Computed properties of Ca2Pt3As4 (P4mm)

This crystal was built from Ca2Ni3As4 (P4mm; itself a constructed crystal) by replacing Ni by Pt.

Method
We optimised the atoms and lattice with plane-wave PBEsol in VASP, keeping the symmetry. We then ran the hybrid HSE06 (VASP) on the result. For comparison we relaxed it with the machine-learned potential MACE-MPA-0.

Computing times, on virtual CPUs of a shared Intel Xeon server
Method | k-points | One run
PBEsol (VASP) | 7×7×3 | not given
r2SCAN (GPAW) | 7×7×3 | 6.1 min on 6 CPUs
HSE06 (VASP) | 8×8×4 | not given
MACE-MPA-0 | n/a | under 1 s on 1 CPU
One run is the wall time to compute the 9-atom cell from scratch, at fixed geometry with those k-points, plus any analysis of its bands, orbitals and charges, which differs between methods. HSE06 (VASP) takes its exact exchange from every second k-point along each axis.

A machine-learned potential finds that this structure, once disturbed, distorts and gains at least 47 meV per atom. HSE06 tends to make a metal's bands too wide and its moments too large, so a GGA is often nearer to measurement. The density of states is a broadened average over interpolated bands, and can be 20% or more from the value at the Fermi level itself.

Structure
The crystal is tetragonal (P4mm). Its primitive cell in extended XYZ format, in Å:
9
Lattice="4.204 0 0 0 4.204 0 0 0 9.8781" pbc="T T T"
Ca 0 0 9.857
Ca 2.102 2.102 4.853
Pt 0 0 3.611
Pt 2.102 0 7.415
Pt 0 2.102 7.415
As 0 0 6.022
As 2.102 2.102 8.904
As 2.102 0 2.244
As 0 2.102 2.244

Stability
At 0 K, MACE-MPA-0 finds it unstable, with imaginary vibration at the zone centre (down to 70i cm⁻¹).

Properties
Method | Formation energy (eV/atom) | Volume per atom (Å³) | Density of states at E_F (states/eV per atom)
PBEsol | −0.690 | 19.40 | 0.48
HSE06 | n/a | n/a | 0.31
MACE-MPA-0 | −0.688 | 20.48 | n/a

It has no band gap in PBEsol, and the states at the Fermi level are mainly Pt d and As p. It has none in HSE06 either.